Relaxed structures: Fm-3m MgS(100) on I-42m Zr3GeO8(001)

2 cells of MgS(100) on 1 of Zr3GeO8(001), with [010] along [100]; the film is strained by −3.3% and −3.3% in the plane and +2.3% along its normal. The learned potential PET-MAD placed the film on the substrate, for up to three pairs of terminations. DFT then relaxed up to 6 Å on each side of the interface, with the rest of the substrate held and the rest of the film rigid, and the same atoms of each slab alone.

The interface (4 Ge, 14 Mg, 32 O, 14 S and 12 Zr atoms), relaxed in r2SCAN+rVV10:
76
Lattice="5.0088 0 0 0 5.0088 0 0 0 51.2" pbc="T T F"
O 1.163 1.177 6.594
O 3.839 3.853 6.595
Zr 2.498 0.009 7.552
Zr 5.004 2.514 7.553
O 3.505 1.508 8.444
O 1.502 3.511 8.443
O 1.074 1.077 9.27
O 3.936 3.934 9.27
Ge 0 0 10.181
Zr 2.503 2.506 10.156
O 3.93 1.078 11.093
O 1.079 3.932 11.093
O 1.519 1.519 11.836
O 3.49 3.49 11.836
Zr 2.504 0 12.788
Zr 0 2.504 12.788
O 4.023 0.986 13.739
O 0.986 4.023 13.739
O 1.435 1.435 14.464
O 3.573 3.573 14.464
Zr 0 0 15.401
Ge 2.504 2.504 15.401
O 3.573 1.435 16.338
O 1.435 3.573 16.338
O 0.986 0.986 17.063
O 4.023 4.023 17.063
Zr 2.504 0 18.015
Zr 0 2.504 18.015
O 3.49 1.519 18.966
O 1.519 3.49 18.966
O 1.069 1.069 19.691
O 3.94 3.94 19.691
Ge 0 0 20.628
Zr 2.504 2.504 20.628
O 3.938 1.071 21.551
O 1.07 3.937 21.55
O 1.526 1.526 22.319
O 3.482 3.484 22.32
Zr 0.001 2.506 23.249
Zr 2.504 0 23.252
O 4.038 0.973 24.154
O 0.964 4.045 24.154
O 1.42 1.427 25.025
O 3.581 3.592 25.026
Zr 5.005 0.004 25.843
Ge 2.501 2.509 25.956
O 3.645 1.367 26.692
O 1.357 3.651 26.692
S 1.195 1.203 28.609
S 3.806 3.814 28.609
Mg 3.705 1.305 28.715
Mg 1.296 3.713 28.715
Mg 1.229 1.236 31.275
S 3.736 1.274 31.308
S 1.266 3.744 31.308
Mg 3.773 3.781 31.275
S 1.249 1.257 33.946
Mg 3.753 1.257 33.946
Mg 1.249 3.761 33.946
S 3.753 3.761 33.946
Mg 1.249 1.257 36.595
S 3.753 1.257 36.595
S 1.249 3.761 36.595
Mg 3.753 3.761 36.595
S 1.249 1.257 39.244
Mg 3.753 1.257 39.244
Mg 1.249 3.761 39.244
S 3.753 3.761 39.244
S 3.753 1.254 41.857
S 1.249 3.759 41.857
Mg 1.248 1.255 41.952
Mg 3.753 3.759 41.952
Mg 3.753 1.254 44.403
Mg 1.248 3.758 44.403
S 1.25 1.253 44.607
S 3.754 3.758 44.607

The strained slab of Fm-3m MgS(100) alone (14 Mg and 14 S atoms), relaxed in r2SCAN+rVV10:
28
Lattice="5.0088 0 0 0 5.0088 0 0 0 30.24" pbc="T T F"
S 1.25 1.258 7.098
S 3.754 3.762 7.098
Mg 3.754 1.258 7.302
Mg 1.25 3.762 7.302
Mg 1.25 1.258 9.772
S 3.755 1.258 9.842
S 1.25 3.763 9.842
Mg 3.755 3.763 9.772
S 1.25 1.259 12.471
Mg 3.755 1.259 12.471
Mg 1.25 3.764 12.471
S 3.755 3.764 12.471
Mg 1.25 1.259 15.12
S 3.755 1.259 15.12
S 1.25 3.764 15.12
Mg 3.755 3.764 15.12
S 1.25 1.259 17.768
Mg 3.755 1.259 17.768
Mg 1.25 3.764 17.768
S 3.755 3.764 17.768
S 3.755 1.257 20.382
S 1.25 3.761 20.382
Mg 1.25 1.258 20.477
Mg 3.754 3.762 20.477
Mg 3.754 1.257 22.928
Mg 1.25 3.761 22.928
S 1.251 1.256 23.132
S 3.756 3.76 23.132

The interface (4 Ge, 14 Mg, 32 O, 14 S and 12 Zr atoms), relaxed in r2SCAN+rVV10:
76
Lattice="5.0088 0 0 0 5.0088 0 0 0 51.2" pbc="T T F"
O 1.334 1.342 6.611
O 3.663 3.671 6.61
Ge 2.499 2.505 7.316
Zr 5.003 0.002 7.546
O 3.58 1.425 8.277
O 1.418 3.585 8.278
O 0.961 0.966 9.213
O 4.038 4.044 9.211
Zr 2.501 0.003 10.102
Zr 5.007 2.507 10.102
O 3.478 1.532 11.033
O 1.53 3.48 11.031
O 1.069 1.069 11.795
O 3.94 3.94 11.795
Ge 0 0 12.732
Zr 2.504 2.504 12.732
O 3.94 1.069 13.669
O 1.069 3.94 13.669
O 1.519 1.519 14.394
O 3.49 3.49 14.394
Zr 2.504 0 15.345
Zr 0 2.504 15.345
O 4.023 0.986 16.297
O 0.986 4.023 16.297
O 1.435 1.435 17.022
O 3.573 3.573 17.022
Zr 0 0 17.959
Ge 2.504 2.504 17.959
O 3.573 1.435 18.896
O 1.435 3.573 18.896
O 0.986 0.986 19.621
O 4.023 4.023 19.621
Zr 2.504 0 20.573
Zr 0 2.504 20.573
O 3.479 1.529 21.512
O 1.514 3.495 21.525
O 1.068 1.081 22.261
O 3.93 3.939 22.26
Ge 5.004 0.005 23.179
Zr 2.501 2.509 23.196
O 3.923 1.081 24.077
O 1.064 3.948 24.11
O 1.5 1.507 24.891
O 3.506 3.509 24.891
Zr 2.502 0.011 25.795
Zr 5.005 2.516 25.8
O 4 1.014 26.681
O 1.313 3.705 26.718
S 1.502 1.063 28.588
S 3.955 3.513 28.586
Mg 4.008 1.006 28.694
Mg 1.456 3.562 28.709
Mg 1.495 1.034 31.258
S 3.998 1.018 31.29
S 1.48 3.538 31.295
Mg 3.984 3.521 31.258
S 1.486 1.027 33.929
Mg 3.991 1.027 33.929
Mg 1.486 3.531 33.929
S 3.991 3.531 33.929
Mg 1.486 1.027 36.578
S 3.991 1.027 36.578
S 1.486 3.531 36.578
Mg 3.991 3.531 36.578
S 1.486 1.027 39.227
Mg 3.991 1.027 39.227
Mg 1.486 3.531 39.227
S 3.991 3.531 39.227
S 3.99 1.024 41.841
S 1.486 3.529 41.841
Mg 1.485 1.025 41.935
Mg 3.99 3.529 41.935
Mg 3.99 1.024 44.386
Mg 1.486 3.529 44.386
S 1.487 1.023 44.59
S 3.992 3.528 44.59
